Relaxed structures from a DFT study of Cl on N's site in Al7BN8 (Cm)

They can include metastable forms and reference structures, such as a clean host or a free molecule. Learned potentials proposed many of the starting structures, and made any amorphous part.

A periodic cell (Al42B6ClN47, charge -3, atomic moments summing to 0.3 μB), relaxed in r2SCAN:
96
Lattice="9.7657 0 0.0055 4.8829 -9.1373 0.0027 -0.0177 0 -10.5579" pbc="T T T"
Al 9.855 -9.112 -10.548
Al 14.59 -9.135 -10.479
Al 4.989 -6.099 -10.533
N 12.876 -6.062 -10.528
N 3.095 -0.001 -10.509
Al 7.357 -1.534 -9.751
N 10.367 -7.566 -9.674
N 5.478 -4.543 -9.65
Al 7.364 -4.538 -9.704
N 5.49 -1.533 -9.713
N 5.497 -7.616 -9.601
Al 7.388 -7.648 -9.588
Al 12.234 -7.575 -9.648
Al 2.473 -4.577 -9.636
N 10.359 -4.579 -9.624
Al 2.522 -1.5 -9.607
N 10.393 -1.522 -9.605
Al 4.628 -7.661 -7.918
Al 4.908 -4.627 -7.87
N 7.879 -4.541 -7.868
N 7.681 -1.879 -7.896
Al 5.172 -1.556 -7.882
Al 9.508 -1.494 -7.937
N 8.134 -7.736 -7.775
Al 10.039 -7.57 -7.849
N 12.574 -7.237 -7.79
N 2.992 -4.603 -7.797
Al 9.781 -4.493 -7.847
N 3.258 -1.399 -7.793
B 7.265 -3.154 -7.069
B 7.946 -9.135 -6.979
N 10.557 -9.136 -7.013
N 5.489 -6.191 -7.043
Al 7.37 -6.138 -6.989
N 10.538 -5.974 -6.97
B 12.145 -5.975 -6.991
N 5.641 -3.15 -7.014
Al 2.474 -2.965 -6.981
N 10.361 -2.932 -7.011
Cl 1.219 0.001 -6.988
Al 7.587 -0.02 -7.042
N 7.816 -3.095 -5.591
N 8.114 -9.13 -5.367
N 12.744 -6.051 -5.372
Al 4.881 -6.112 -5.29
Al 4.99 -3.078 -5.258
N 3.104 -3.023 -5.251
N 7.964 -6.074 -5.238
Al 9.836 -6.051 -5.24
Al 9.685 -3.007 -5.235
Al 5.122 -0.014 -5.245
Al 14.523 -9.129 -5.149
N 7.81 -0.04 -5.128
N 5.483 -7.624 -4.353
Al 7.401 -7.603 -4.363
N 5.491 -4.619 -4.362
Al 2.478 -4.513 -4.351
N 10.376 -4.526 -4.367
Al 2.53 -1.512 -4.361
N 10.397 -1.475 -4.37
N 10.365 -7.573 -4.334
Al 12.219 -7.589 -4.328
Al 7.414 -4.5 -4.298
Al 7.404 -1.679 -4.256
N 5.511 -1.571 -4.336
Al 4.926 -7.655 -2.551
Al 9.797 -7.558 -2.566
Al 4.988 -4.574 -2.58
Al 9.718 -4.476 -2.613
Al 9.722 -1.58 -2.593
Al 4.984 -1.526 -2.568
N 7.89 -7.572 -2.51
N 12.786 -7.634 -2.517
N 3.06 -4.408 -2.514
N 3.057 -1.647 -2.509
N 7.843 -4.92 -2.434
N 7.842 -1.177 -2.426
Al 7.472 -3.05 -1.904
N 10.534 -9.076 -1.742
B 12.198 -9.053 -1.713
B 7.314 -6.169 -1.698
N 5.671 -6.14 -1.716
N 10.393 -6.02 -1.731
Al 12.24 -6.024 -1.7
N 5.581 -3.054 -1.737
B 2.474 -3.035 -1.723
N 10.645 -3.035 -1.715
N 0.614 -0.044 -1.686
Al 2.456 -0.045 -1.68
N 12.712 -9.071 -0.17
N 7.858 -6.137 -0.09
N 8.039 -3.051 -0.071
N 3.014 -3.038 -0.106
Al 9.751 -6.066 -0.009
Al 4.91 -3.047 -0.031
Al 9.912 -3.037 0.006

A periodic cell (Al42B6ClN47, charge -1, atomic moments summing to 0.4 μB), relaxed in r2SCAN:
96
Lattice="9.7657 0 0.0055 4.8829 -9.1373 0.0027 -0.0177 0 -10.5579" pbc="T T T"
Al 5.022 -6.073 -10.546
Al 9.774 -6.102 -10.546
N 12.91 -6.144 -10.496
Al 4.891 -3.05 -10.55
Al 9.903 -3.08 -10.542
N 8.025 -3.009 -10.501
Al 9.701 -0.008 -10.493
Al 7.415 -7.654 -9.677
N 10.401 -7.608 -9.665
Al 2.532 -1.5 -9.68
N 5.518 -1.544 -9.669
Al 12.29 -7.73 -9.626
N 5.533 -7.612 -9.648
Al 2.496 -4.634 -9.616
N 10.375 -4.611 -9.607
N 5.493 -4.541 -9.61
Al 7.38 -4.518 -9.612
N 10.415 -1.541 -9.644
Al 7.406 -1.424 -9.629
Al 4.669 -7.437 -8.034
Al 9.551 -1.716 -8.03
Al 9.998 -7.587 -7.869
Al 5.117 -1.566 -7.873
N 8.051 -7.781 -7.832
N 3.016 -4.609 -7.77
Al 4.928 -4.584 -7.836
Al 9.812 -4.568 -7.833
N 7.901 -4.544 -7.765
N 3.17 -1.373 -7.835
N 12.643 -7.243 -7.703
N 7.757 -1.91 -7.708
Al 7.48 -0.008 -7.187
B 3.096 -0.008 -7.088
Al 7.375 -6.184 -6.963
N 5.511 -6.147 -7.014
N 10.548 -6.027 -6.954
N 5.666 -3.126 -6.955
Al 2.491 -2.969 -6.968
N 10.392 -3.004 -7.011
Cl 0.746 -0.008 -6.983
N 5.609 -0.007 -7.024
B 12.176 -5.976 -6.935
B 7.292 -3.177 -6.937
N 3.137 -0.007 -5.576
N 12.74 -6.029 -5.355
N 7.858 -3.121 -5.358
Al 4.875 -6.103 -5.269
Al 9.758 -3.049 -5.265
Al 4.997 -0.006 -5.279
N 7.938 -0.007 -5.3
N 7.97 -6.164 -5.216
Al 9.839 -6.083 -5.229
Al 4.957 -3.069 -5.229
N 3.087 -2.988 -5.221
Al 9.707 -0.006 -4.919
N 10.371 -7.619 -4.351
Al 12.231 -7.605 -4.398
N 5.487 -1.53 -4.354
Al 7.348 -1.547 -4.401
Al 7.427 -7.722 -4.299
N 5.505 -7.591 -4.321
Al 7.362 -4.653 -4.326
N 5.479 -4.61 -4.34
Al 2.479 -4.498 -4.329
N 10.362 -4.543 -4.337
N 10.388 -1.56 -4.32
Al 2.544 -1.43 -4.304
N 12.821 -7.732 -2.588
Al 9.82 -7.602 -2.57
Al 4.955 -4.559 -2.562
Al 9.838 -4.592 -2.558
Al 4.935 -1.55 -2.573
N 7.94 -1.422 -2.591
Al 4.979 -7.611 -2.525
N 7.928 -4.678 -2.49
N 3.047 -4.476 -2.493
Al 9.864 -1.541 -2.523
N 7.926 -7.38 -2.441
N 3.041 -1.774 -2.445
Al 2.516 -0.008 -1.805
N 5.694 -0.007 -1.79
B 7.351 -0.007 -1.812
N 5.72 -6.067 -1.719
B 7.374 -6.064 -1.692
N 10.449 -6.1 -1.705
Al 12.288 -6.13 -1.68
B 2.49 -3.091 -1.693
N 5.564 -3.051 -1.708
N 10.603 -3.083 -1.715
Al 7.403 -3.023 -1.685
N 0.659 -0.007 -1.682
N 7.847 -0.008 -0.345
N 7.893 -6.062 -0.085
N 3.01 -3.091 -0.088
N 3.152 -0.008 -0.031
Al 5.032 -0.008 -0.014

A periodic cell (Al42B6ClN47, charge +1, atomic moments summing to 0.4 μB), relaxed in r2SCAN:
96
Lattice="9.7657 0 0.0055 4.8829 -9.1373 0.0027 -0.0177 0 -10.5579" pbc="T T T"
N 12.91 -6.113 -10.524
N 8.028 -3.026 -10.527
N 3.132 -0.001 -10.531
Al 9.719 -0.001 -10.513
N 10.38 -7.593 -9.656
Al 12.253 -7.646 -9.667
N 5.496 -1.545 -9.66
Al 7.369 -1.494 -9.669
N 5.517 -7.61 -9.649
Al 7.405 -7.648 -9.64
Al 2.496 -4.611 -9.647
N 10.377 -4.602 -9.626
N 5.494 -4.536 -9.629
Al 7.379 -4.528 -9.643
Al 2.522 -1.492 -9.642
N 10.4 -1.529 -9.645
Al 4.714 -7.363 -8.032
Al 9.595 -1.776 -8.029
Al 9.96 -7.595 -7.863
Al 4.946 -4.554 -7.853
Al 5.078 -1.543 -7.866
N 8.026 -7.782 -7.773
N 12.674 -7.329 -7.759
N 3.031 -4.638 -7.801
Al 9.83 -4.585 -7.85
N 7.916 -4.502 -7.796
N 7.789 -1.811 -7.762
N 3.145 -1.358 -7.775
Al 7.442 -0.002 -7.093
N 5.528 -6.104 -7.01
Al 7.385 -6.13 -6.977
N 10.57 -6.051 -6.977
B 12.183 -6.017 -6.964
N 5.687 -3.088 -6.978
B 7.3 -3.124 -6.967
Al 2.5 -3.01 -6.98
N 10.41 -3.034 -7.007
Cl 0.701 0 -7.012
B 3.048 -0.001 -6.999
N 5.586 0 -7.003
N 12.747 -6.061 -5.382
N 7.864 -3.079 -5.385
N 3.096 -0.001 -5.439
Al 4.876 -6.091 -5.275
N 3.117 -3.039 -5.254
Al 9.759 -3.048 -5.271
Al 4.999 0 -5.256
N 7.938 -0.001 -5.27
N 7.999 -6.101 -5.25
Al 9.87 -6.074 -5.241
Al 4.987 -3.065 -5.243
Al 9.711 0 -4.932
Al 7.41 -7.593 -4.363
Al 12.232 -7.606 -4.375
N 5.493 -4.604 -4.352
Al 2.489 -4.525 -4.351
Al 2.527 -1.547 -4.367
N 5.49 -1.524 -4.352
Al 7.349 -1.534 -4.378
N 5.516 -7.587 -4.332
N 10.374 -7.613 -4.349
Al 7.372 -4.615 -4.348
N 10.376 -4.534 -4.35
N 10.398 -1.55 -4.329
N 12.82 -7.727 -2.561
Al 9.84 -7.602 -2.572
Al 9.844 -4.588 -2.576
Al 4.961 -4.55 -2.579
Al 4.956 -1.536 -2.574
N 7.938 -1.413 -2.564
Al 4.97 -7.606 -2.535
N 7.927 -7.499 -2.519
N 7.93 -4.705 -2.508
N 3.048 -4.435 -2.512
N 3.043 -1.643 -2.522
Al 9.853 -1.532 -2.532
N 5.705 0.001 -1.766
B 7.345 -0.002 -1.772
N 5.727 -6.075 -1.74
B 7.353 -6.083 -1.716
N 10.441 -6.093 -1.714
Al 12.282 -6.095 -1.698
B 2.471 -3.057 -1.721
N 10.609 -3.062 -1.738
N 5.558 -3.044 -1.717
Al 7.398 -3.044 -1.701
N 0.658 0 -1.692
Al 2.501 -0.002 -1.693
N 7.853 -0.002 -0.252
N 7.883 -6.09 -0.113
N 2.999 -3.05 -0.116
Al 5.042 -6.065 -0.007
Al 9.78 -6.093 -0.002
Al 9.925 -3.073 -0.004
Al 4.896 -3.046 -0.005
Al 5.026 0 0.001

A periodic cell (Al42B6ClN47, charge -1, atomic moments summing to 0.5 μB), relaxed in r2SCAN:
96
Lattice="9.7657 0 0.0055 4.8829 -9.1373 0.0027 -0.0177 0 -10.5579" pbc="T T T"
Al 5.003 -6.115 -10.482
Al 9.758 -6.072 -10.541
N 12.896 -6.068 -10.513
N 8.024 -3.068 -10.545
Al 4.789 -3.041 -10.498
Al 0.009 -0.01 -10.53
N 3.118 -0.036 -10.479
Al 5.01 -0.001 -10.536
Al 2.504 -1.673 -9.788
Al 7.409 -1.552 -9.697
N 5.587 -1.526 -9.727
N 10.362 -1.546 -9.655
Al 7.382 -7.646 -9.564
N 10.357 -7.584 -9.644
Al 12.239 -7.565 -9.642
N 5.485 -4.56 -9.634
N 10.396 -4.583 -9.633
Al 2.549 -4.512 -9.593
Al 7.348 -4.526 -9.626
N 5.494 -7.676 -9.53
N 3.499 -2.688 -8.538
Al 5.032 -1.715 -7.98
Al 9.83 -4.594 -7.861
Al 4.818 -4.532 -7.886
Al 9.726 -1.567 -7.875
Al 9.897 -7.633 -7.845
N 12.676 -7.556 -7.786
N 7.925 -4.402 -7.789
N 7.844 -1.711 -7.822
Al 4.827 -7.639 -7.749
N 8.016 -7.478 -7.712
N 2.944 -4.968 -7.723
Cl 2.239 -0.768 -7.486
Al 2.502 -3.271 -7.072
B 12.165 -6.178 -6.984
N 5.474 -6.056 -6.995
N 10.545 -6.128 -6.968
N 5.76 -3.111 -6.977
B 7.33 -3.073 -7.009
N 10.414 -3.07 -7.021
N 5.443 -0.116 -7.04
Al 7.353 -0.071 -6.987
Al 7.311 -5.94 -6.929
B 7.475 -8.417 -6.601
Al 4.898 -9.043 -5.358
N 12.727 -6.112 -5.355
N 7.883 -3.016 -5.365
Al 4.85 -6.061 -5.265
N 3.121 -2.999 -5.335
Al 5.006 -3.032 -5.266
Al 9.771 -3.006 -5.297
Al 9.833 -9.112 -5.248
N 12.782 -9.119 -5.217
N 7.961 -8.918 -5.225
Al 9.854 -6.066 -5.237
N 7.975 -6.018 -5.201
Al 2.487 -4.524 -4.414
N 10.373 -4.507 -4.374
Al 2.503 -1.469 -4.431
N 10.384 -1.448 -4.448
N 5.445 -7.558 -4.319
N 10.373 -7.594 -4.326
Al 12.236 -7.614 -4.318
N 5.48 -4.565 -4.335
Al 7.358 -4.535 -4.325
N 5.484 -1.499 -4.343
Al 7.357 -1.488 -4.339
Al 7.326 -7.461 -4.244
Al 9.836 -7.579 -2.554
Al 9.818 -4.565 -2.601
N 3.027 -4.455 -2.605
Al 4.944 -4.545 -2.556
N 3.024 -1.6 -2.6
Al 4.938 -1.531 -2.569
Al 9.846 -1.474 -2.627
N 12.789 -7.729 -2.481
Al 4.929 -7.615 -2.542
N 7.907 -4.681 -2.494
N 7.926 -1.382 -2.513
N 7.915 -7.446 -2.44
B 2.441 -3.079 -1.825
N 10.556 -3.028 -1.818
N 5.55 -9.127 -1.7
Al 7.39 -9.132 -1.681
N 10.581 -9.118 -1.736
B 12.229 -9.11 -1.708
N 5.696 -6.091 -1.693
B 7.333 -6.09 -1.663
N 10.422 -6.058 -1.706
Al 12.265 -6.053 -1.684
N 5.525 -3.036 -1.692
Al 7.365 -3.033 -1.688
N 2.93 -3.095 -0.388
N 12.783 -9.111 -0.12
N 7.867 -6.096 -0.073
Al 9.91 -3.074 -0.028

A periodic cell (Al42B6ClN47, charge -2), relaxed in r2SCAN:
96
Lattice="9.7657 0 0.0055 4.8829 -9.1373 0.0027 -0.0177 0 -10.5579" pbc="T T T"
Al 9.71 -6.104 -10.546
N 12.838 -6.072 -10.53
Al 4.936 -6.046 -10.547
N 7.956 -3.064 -10.534
Al 9.819 -3.087 -10.544
Al 4.827 -3.029 -10.55
Al 7.295 -7.665 -9.767
Al 2.413 -1.468 -9.768
N 5.404 -7.607 -9.716
N 10.395 -7.603 -9.667
Al 12.251 -7.586 -9.665
Al 7.366 -1.55 -9.67
N 5.51 -1.53 -9.67
N 10.286 -1.526 -9.71
Al 2.444 -4.604 -9.622
N 10.332 -4.604 -9.615
N 5.448 -4.528 -9.618
Al 7.327 -4.531 -9.619
N 8.056 -7.641 -8.051
N 3.173 -1.491 -8.052
B 7.374 -9.134 -7.916
Al 4.898 -7.776 -7.902
Al 9.921 -7.611 -7.87
Al 5.038 -1.521 -7.873
Al 9.776 -1.36 -7.897
N 12.71 -7.461 -7.805
N 3.019 -4.689 -7.782
Al 4.934 -4.643 -7.848
Al 9.818 -4.492 -7.845
N 7.903 -4.446 -7.779
N 7.822 -1.681 -7.811
N 5.548 -6.222 -7.039
Al 7.404 -6.16 -7.035
B 12.202 -6.066 -7.003
N 10.578 -6.034 -7.008
N 5.688 -3.098 -7.01
B 7.318 -3.068 -7.009
Al 2.519 -2.973 -7.037
N 10.429 -2.912 -7.035
N 10.359 -9.134 -6.872
Al 7.399 -0.001 -6.944
Cl 7.075 -9.133 -6.139
N 12.768 -6.075 -5.413
N 7.884 -3.06 -5.415
Al 4.893 -6.125 -5.304
N 8.003 -6.148 -5.266
Al 9.891 -6.079 -5.26
Al 5.007 -3.054 -5.262
N 3.12 -2.987 -5.269
Al 9.776 -3.008 -5.3
N 12.81 -9.136 -5.169
Al 0.011 0 -5.238
Al 9.823 -9.135 -5.032
N 5.49 -4.616 -4.386
Al 7.377 -4.604 -4.387
Al 2.494 -4.532 -4.389
N 10.372 -4.518 -4.382
N 5.467 -7.592 -4.324
Al 12.277 -7.599 -4.317
N 10.449 -7.541 -4.319
N 5.566 -1.591 -4.322
Al 7.395 -1.536 -4.32
N 10.351 -1.542 -4.319
Al 7.373 -7.525 -4.157
Al 2.49 -1.61 -4.159
N 8.29 -9.135 -3.903
Al 9.738 -7.616 -2.593
Al 9.809 -4.59 -2.59
N 3.018 -4.526 -2.55
Al 4.925 -4.544 -2.594
Al 4.856 -1.519 -2.596
N 12.81 -7.746 -2.483
Al 4.951 -7.601 -2.543
N 7.9 -4.611 -2.548
Al 9.835 -1.533 -2.54
N 7.929 -1.392 -2.486
N 7.851 -7.242 -2.373
N 2.969 -1.893 -2.377
Al 7.457 -9.135 -1.915
N 5.58 -9.135 -1.764
N 10.583 -9.136 -1.756
N 10.386 -6.099 -1.709
Al 12.223 -6.115 -1.701
N 5.656 -6.032 -1.718
B 7.312 -6.019 -1.661
B 2.429 -3.115 -1.662
N 10.541 -3.1 -1.714
N 5.504 -3.035 -1.713
Al 7.34 -3.021 -1.703
B 7.325 0 -1.723
Al 4.883 -9.136 -0.058
N 8.026 -9.136 -0.123
N 7.825 -6.031 -0.099
N 2.942 -3.103 -0.102
N 7.872 0 -0.137
Al 9.889 -9.135 -0.01

A periodic cell (Al42B6ClN47, charge -2), relaxed in r2SCAN:
96
Lattice="9.7657 0 0.0055 4.8829 -9.1373 0.0027 -0.0177 0 -10.5579" pbc="T T T"
N 12.896 -6.145 -10.506
N 8.008 -2.994 -10.507
Al 9.712 -0.002 -10.541
N 5.521 -7.609 -9.672
Al 7.408 -7.641 -9.729
N 10.401 -7.602 -9.683
Al 2.525 -1.493 -9.736
N 5.516 -1.532 -9.687
N 10.403 -1.533 -9.667
Al 12.287 -7.736 -9.639
Al 2.489 -4.638 -9.62
N 10.368 -4.606 -9.613
N 5.483 -4.528 -9.618
Al 7.37 -4.505 -9.616
Al 7.403 -1.402 -9.641
Al 4.67 -7.418 -8.053
Al 9.548 -1.721 -8.049
N 8.042 -7.766 -7.892
Al 9.991 -7.587 -7.89
Al 5.107 -1.554 -7.892
N 3.16 -1.373 -7.899
N 3.01 -4.602 -7.774
Al 4.923 -4.573 -7.844
Al 9.805 -4.566 -7.84
N 7.897 -4.533 -7.772
N 12.644 -7.237 -7.714
N 7.755 -1.902 -7.717
B 3.098 -0.001 -7.17
Al 7.465 0 -7.194
Cl 5.601 -9.135 -7.005
Al 7.375 -6.187 -6.975
N 5.509 -6.138 -7.028
N 10.545 -6.027 -6.971
N 5.662 -3.112 -6.972
N 10.394 -2.999 -7.028
Al 2.494 -2.946 -6.976
N 5.598 -0.001 -7.029
B 12.181 -5.972 -6.94
B 7.296 -3.168 -6.941
N 3.115 0.001 -5.691
N 12.742 -6.021 -5.369
N 7.86 -3.115 -5.372
Al 4.881 -6.101 -5.276
Al 9.765 -3.037 -5.276
Al 4.945 -0.001 -5.273
N 7.94 -0.001 -5.315
N 7.967 -6.176 -5.226
Al 9.832 -6.076 -5.242
Al 4.949 -3.059 -5.244
N 3.084 -2.965 -5.227
Al 9.707 0 -4.922
N 10.372 -7.605 -4.375
Al 12.225 -7.602 -4.41
N 5.475 -4.6 -4.355
N 10.359 -4.536 -4.351
N 5.491 -1.531 -4.376
Al 7.345 -1.538 -4.41
Al 7.46 -7.782 -4.273
N 5.51 -7.586 -4.339
Al 7.359 -4.656 -4.34
Al 2.478 -4.482 -4.338
N 10.395 -1.552 -4.339
Al 2.581 -1.356 -4.276
N 12.828 -7.731 -2.603
Al 9.763 -7.626 -2.603
Al 9.823 -4.598 -2.571
Al 4.942 -4.541 -2.575
Al 4.878 -1.511 -2.605
N 7.948 -1.409 -2.604
Al 4.995 -7.594 -2.544
N 7.916 -4.634 -2.505
N 3.037 -4.504 -2.503
Al 9.881 -1.544 -2.541
N 7.888 -7.277 -2.412
N 3.004 -1.862 -2.417
Al 2.552 -0.001 -1.93
N 5.705 0 -1.798
B 7.358 0 -1.832
N 10.431 -6.115 -1.727
Al 12.272 -6.146 -1.698
N 5.697 -6.036 -1.722
B 7.364 -6.014 -1.696
B 2.48 -3.124 -1.694
N 10.581 -3.102 -1.719
N 5.546 -3.021 -1.73
Al 7.388 -2.994 -1.701
N 0.674 0.001 -1.717
N 7.857 -0.001 -0.367
N 8.029 -9.135 -0.085
N 7.886 -6.03 -0.083
N 3.002 -3.109 -0.083
Al 9.906 -9.136 -0.036
Al 5.023 -6.059 0
Al 9.783 -6.095 -0.007
Al 9.901 -3.08 0.001
Al 4.9 -3.039 -0.01

A periodic cell (Al42B6ClN47, charge -3, atomic moments summing to 0.4 μB), relaxed in r2SCAN:
96
Lattice="9.7657 0 0.0055 4.8829 -9.1373 0.0027 -0.0177 0 -10.5579" pbc="T T T"
N 8.004 -9.099 -10.473
Al 9.897 -9.134 -10.531
Al 9.661 -6.108 -10.465
N 12.892 -6.08 -10.525
N 7.997 -3.055 -10.507
Al 4.861 -3.049 -10.537
Al 9.874 -3.025 -10.457
Al 14.609 -9.119 -10.437
Al 7.381 -7.466 -9.767
N 10.489 -7.617 -9.722
N 5.502 -7.548 -9.687
Al 12.325 -7.631 -9.645
Al 2.448 -4.614 -9.608
Al 7.397 -4.603 -9.589
N 10.349 -4.585 -9.619
N 5.485 -4.538 -9.634
N 5.478 -1.546 -9.644
Al 7.374 -1.534 -9.61
Al 2.501 -1.49 -9.55
N 10.393 -1.488 -9.529
N 8.404 -6.508 -8.515
Al 9.961 -7.431 -7.961
Al 4.757 -7.66 -7.911
Al 4.904 -4.553 -7.853
Al 9.661 -4.611 -7.869
N 12.655 -7.307 -7.76
N 2.996 -4.68 -7.771
Al 5.002 -1.496 -7.837
N 7.782 -4.223 -7.717
N 7.754 -1.669 -7.748
N 3.136 -1.632 -7.731
Al 9.697 -1.417 -7.73
Cl 7.01 -8.387 -7.466
Al 7.349 -5.929 -7.081
Al 12.326 -9.066 -7.023
N 10.358 -9.025 -7.033
N 5.485 -6.091 -7.045
B 12.175 -6.016 -6.993
N 10.293 -3.088 -7
N 5.627 -3.027 -6.967
B 7.254 -2.988 -6.993
N 10.604 -5.997 -6.947
Al 2.37 -3.112 -6.922
B 2.407 -0.75 -6.531
Al 0.066 -0.141 -5.396
Al 4.865 -6.155 -5.313
N 7.976 -6.143 -5.324
Al 9.861 -6.1 -5.251
N 12.744 -6.102 -5.33
Al 9.705 -3.072 -5.262
N 7.817 -3.049 -5.346
Al 4.949 -0.02 -5.262
N 3.069 -3.116 -5.188
Al 4.941 -3.076 -5.241
N 3.095 -0.173 -5.191
N 7.901 -0.021 -5.213
N 5.492 -7.702 -4.437
Al 7.374 -7.673 -4.411
N 5.465 -4.64 -4.376
Al 7.344 -4.621 -4.409
Al 12.234 -7.651 -4.348
N 10.357 -7.63 -4.333
Al 2.451 -4.594 -4.316
N 10.337 -4.571 -4.315
Al 2.395 -1.647 -4.284
N 5.48 -1.55 -4.334
N 10.282 -1.607 -4.256
Al 7.348 -1.525 -4.336
Al 4.945 -7.678 -2.62
Al 9.804 -7.605 -2.563
N 7.889 -7.525 -2.572
N 7.887 -4.682 -2.591
Al 4.913 -4.574 -2.604
Al 4.92 -1.557 -2.571
N 12.79 -7.752 -2.521
Al 9.806 -4.59 -2.538
N 3.003 -4.461 -2.481
Al 9.785 -1.523 -2.499
N 7.879 -1.418 -2.493
N 3 -1.694 -2.448
N 5.656 -6.104 -1.819
B 7.312 -6.059 -1.806
N 5.665 -0.021 -1.753
N 10.388 -6.103 -1.675
Al 12.23 -6.119 -1.669
N 5.516 -3.075 -1.711
Al 7.362 -3.074 -1.679
N 10.558 -3.055 -1.666
B 2.434 -3.047 -1.656
N 0.639 -0.01 -1.658
Al 2.48 -0.01 -1.666
B 7.329 -0.04 -1.727
N 7.807 -6.029 -0.364
N 7.86 -0.037 -0.205
N 2.976 -3.045 -0.075
Al 5.011 -6.052 -0.029

A periodic cell (Al42B6ClN47, charge -2), relaxed in r2SCAN:
96
Lattice="9.7657 0 0.0055 4.8829 -9.1373 0.0027 -0.0177 0 -10.5579" pbc="T T T"
Al 4.877 -9.124 -10.507
N 7.983 -9.099 -10.469
Al 9.645 -6.098 -10.481
N 12.883 -6.061 -10.541
Al 4.853 -3.056 -10.536
N 7.991 -3.066 -10.506
Al 9.866 -3.019 -10.456
Al 4.99 -0.001 -10.527
Al 7.361 -7.466 -9.764
N 5.458 -7.576 -9.665
N 10.451 -7.612 -9.724
Al 12.272 -7.576 -9.688
Al 7.4 -4.619 -9.583
N 10.344 -4.581 -9.623
Al 12.207 -4.604 -9.613
N 5.485 -4.547 -9.634
Al 7.345 -1.572 -9.618
N 5.459 -1.549 -9.634
Al 2.483 -1.489 -9.549
N 10.366 -1.459 -9.516
N 8.377 -6.462 -8.524
Al 9.913 -7.433 -7.966
Al 4.807 -7.604 -7.866
Al 9.663 -4.621 -7.876
Al 4.914 -4.537 -7.857
N 12.682 -7.39 -7.824
N 3.006 -4.717 -7.785
N 7.791 -1.604 -7.774
Al 4.966 -1.49 -7.831
N 7.79 -4.187 -7.717
N 3.097 -1.644 -7.719
Al 9.752 -1.457 -7.7
Cl 7.07 -8.361 -7.465
Al 7.355 -5.887 -7.068
Al 12.273 -9.067 -6.982
N 10.333 -9.023 -7.027
N 5.499 -6.061 -7.029
B 12.182 -6.058 -7.025
N 10.618 -6.027 -6.966
N 10.31 -3.117 -6.989
N 5.634 -3.001 -6.97
B 7.262 -2.956 -6.997
Al 2.384 -3.161 -6.923
B 2.378 -0.742 -6.542
Al 0.098 -0.14 -5.407
Al 4.871 -6.144 -5.303
N 7.989 -6.139 -5.325
Al 9.876 -6.111 -5.256
N 12.75 -6.125 -5.348
Al 9.711 -3.087 -5.253
N 7.823 -3.035 -5.345
Al 4.925 -0.027 -5.252
N 3.075 -3.12 -5.194
Al 4.953 -3.068 -5.237
N 3.069 -0.195 -5.193
N 7.931 -0.027 -5.215
N 5.497 -7.7 -4.453
Al 7.379 -7.672 -4.415
N 5.47 -4.633 -4.375
Al 7.35 -4.617 -4.408
Al 12.242 -7.664 -4.34
N 10.363 -7.643 -4.333
Al 2.459 -4.605 -4.327
N 10.346 -4.582 -4.318
Al 2.405 -1.664 -4.261
N 10.289 -1.613 -4.267
N 5.487 -1.543 -4.325
Al 7.357 -1.518 -4.319
Al 4.947 -7.673 -2.635
Al 9.81 -7.607 -2.562
N 7.894 -7.529 -2.579
N 7.889 -4.682 -2.592
Al 4.915 -4.572 -2.602
Al 4.931 -1.558 -2.561
N 12.792 -7.758 -2.502
Al 9.809 -4.59 -2.542
N 3.006 -4.458 -2.491
Al 9.788 -1.528 -2.512
N 7.884 -1.409 -2.464
N 3.009 -1.694 -2.44
N 5.652 -6.11 -1.821
B 7.306 -6.063 -1.813
N 10.386 -6.102 -1.678
Al 12.228 -6.106 -1.683
N 5.517 -3.077 -1.704
Al 7.361 -3.083 -1.676
N 10.559 -3.05 -1.667
B 2.431 -3.044 -1.657
N 0.648 -0.01 -1.688
Al 2.489 -0.008 -1.676
N 5.677 -0.02 -1.73
B 7.33 -0.034 -1.695
N 7.789 -6.039 -0.37
N 2.967 -3.038 -0.072
N 7.882 -0.025 -0.111
Al 5.004 -6.058 -0.029
